Relaxed crystal structures

La3NbSb5 (P-62m), relaxed in r2SCAN:
{"group": "P-62m", "cell": {"a": 9.632, "c": 6.302}, "sites": [["La", "3f", 0.6158, 0, 0], ["La", "3g", 0.3801, 0, 0.5], ["Nb", "2e", 0, 0, 0.232], ["Sb", "3f", 0.2554, 0, 0], ["Sb", "3g", 0.7487, 0, 0.5], ["Sb", "4h", "1/3", "2/3", 0.2498]]}

Ba3NbSb5 (P63/mcm), relaxed in r2SCAN:
{"group": "P6_3/mcm", "cell": {"a": 10.445, "c": 6.297}, "sites": [["Ba", "6g", 0.6185, 0, 0.25], ["Nb", "2b", 0, 0, 0], ["Sb", "6g", 0.2261, 0, 0.25], ["Sb", "4d", "1/3", "2/3", 0]]}

Th3NbSn5 (P63/mcm), relaxed in r2SCAN:
{"group": "P6_3/mcm", "cell": {"a": 9.445, "c": 6.23}, "sites": [["Th", "6g", 0.6152, 0, 0.25], ["Nb", "2b", 0, 0, 0], ["Sn", "6g", 0.2592, 0, 0.25], ["Sn", "4d", "1/3", "2/3", 0]]}

Th3NbSn2Ge3 (P63/mcm), relaxed in r2SCAN:
{"group": "P6_3/mcm", "cell": {"a": 9.167, "c": 6.035}, "sites": [["Th", "6g", 0.6297, 0, 0.25], ["Nb", "2b", 0, 0, 0], ["Ge", "6g", 0.251, 0, 0.25], ["Sn", "4d", "1/3", "2/3", 0]]}

Ca3NbBi5 (P63/mcm), relaxed in r2SCAN:
{"group": "P6_3/mcm", "cell": {"a": 9.646, "c": 6.435}, "sites": [["Ca", "6g", 0.6123, 0, 0.25], ["Nb", "2b", 0, 0, 0], ["Bi", "6g", 0.2549, 0, 0.25], ["Bi", "4d", "1/3", "2/3", 0]]}

Th3NbSn3Sb2 (P63/mcm), relaxed in r2SCAN:
{"group": "P6_3/mcm", "cell": {"a": 9.429, "c": 6.259}, "sites": [["Th", "6g", 0.615, 0, 0.25], ["Nb", "2b", 0, 0, 0], ["Sn", "6g", 0.2589, 0, 0.25], ["Sb", "4d", "1/3", "2/3", 0]]}

La3NbSn5 (P63/mcm), relaxed in r2SCAN:
{"group": "P6_3/mcm", "cell": {"a": 9.635, "c": 6.246}, "sites": [["La", "6g", 0.6138, 0, 0.25], ["Nb", "2b", 0, 0, 0], ["Sn", "6g", 0.2513, 0, 0.25], ["Sn", "4d", "1/3", "2/3", 0]]}

Th3NbIn2Sn3 (P63/mcm), relaxed in r2SCAN:
{"group": "P6_3/mcm", "cell": {"a": 9.403, "c": 6.263}, "sites": [["Th", "6g", 0.6189, 0, 0.25], ["Nb", "2b", 0, 0, 0], ["Sn", "6g", 0.2644, 0, 0.25], ["In", "4d", "1/3", "2/3", 0]]}

Th3NbSn4Ge (P-31m), relaxed in r2SCAN:
{"group": "P-31m", "cell": {"a": 9.344, "c": 6.17}, "sites": [["Th", "6k", 0.6112, 0, 0.2416], ["Nb", "1a", 0, 0, 0], ["Nb", "1b", 0, 0, 0.5], ["Sn", "6k", 0.2597, 0, 0.2549], ["Ge", "2c", "1/3", "2/3", 0], ["Sn", "2d", "1/3", "2/3", 0.5]]}

CaTh2NbSn5 (Cmcm), relaxed in r2SCAN:
{"group": "Cmcm", "cell": {"a": 16.406, "b": 9.493, "c": 6.183}, "sites": [["Ca", "4c", 0, 0.6068, 0.25], ["Th", "8g", 0.3106, 0.6982, 0.25], ["Nb", "4a", 0, 0, 0], ["Sn", "4c", 0, 0.2556, 0.25], ["Sn", "8g", 0.1283, 0.8679, 0.25], ["Sn", "8e", 0.3292, 0, 0]]}

Th3NbAlSn4 (Cmcm), relaxed in r2SCAN:
{"group": "Cmcm", "cell": {"a": 16.371, "b": 9.36, "c": 6.15}, "sites": [["Th", "4c", 0, 0.6099, 0.25], ["Th", "8g", 0.3097, 0.6917, 0.25], ["Nb", "4a", 0, 0, 0], ["Al", "4c", 0, 0.2505, 0.25], ["Sn", "8g", 0.1283, 0.8674, 0.25], ["Sn", "8e", 0.3335, 0, 0]]}

Th3NbSn4Ge (Cmcm), relaxed in r2SCAN:
{"group": "Cmcm", "cell": {"a": 16.147, "b": 9.358, "c": 6.189}, "sites": [["Th", "4c", 0, 0.6135, 0.25], ["Th", "8g", 0.3148, 0.6962, 0.25], ["Nb", "4a", 0, 0, 0], ["Ge", "4c", 0, 0.2464, 0.25], ["Sn", "8g", 0.1307, 0.8684, 0.25], ["Sn", "8e", 0.3308, 0, 0]]}

Th3NbInSn4 (Cmcm), relaxed in r2SCAN:
{"group": "Cmcm", "cell": {"a": 16.409, "b": 9.48, "c": 6.188}, "sites": [["Th", "4c", 0, 0.6137, 0.25], ["Th", "8g", 0.306, 0.6911, 0.25], ["Nb", "4a", 0, 0, 0], ["In", "4c", 0, 0.2606, 0.25], ["Sn", "8g", 0.1284, 0.8705, 0.25], ["Sn", "8e", 0.3347, 0, 0]]}

Th3NbIn2Sn3 (Cmcm), relaxed in r2SCAN:
{"group": "Cmcm", "cell": {"a": 16.447, "b": 9.482, "c": 6.177}, "sites": [["Th", "4c", 0, 0.612, 0.25], ["Th", "8g", 0.3067, 0.6947, 0.25], ["Nb", "4a", 0, 0, 0], ["Sn", "4c", 0, 0.2557, 0.25], ["In", "8g", 0.1296, 0.8707, 0.25], ["Sn", "8e", 0.3324, 0, 0]]}

Th3NbInSn4 (Cmcm), relaxed in PBEsol:
{"group": "Cmcm", "cell": {"a": 16.17, "b": 9.362, "c": 6.124}, "sites": [["Th", "4c", 0, 0.6151, 0.25], ["Th", "8g", 0.3066, 0.691, 0.25], ["Nb", "4a", 0, 0, 0], ["In", "4c", 0, 0.2629, 0.25], ["Sn", "8g", 0.1298, 0.8696, 0.25], ["Sn", "8e", 0.3346, 0, 0]]}
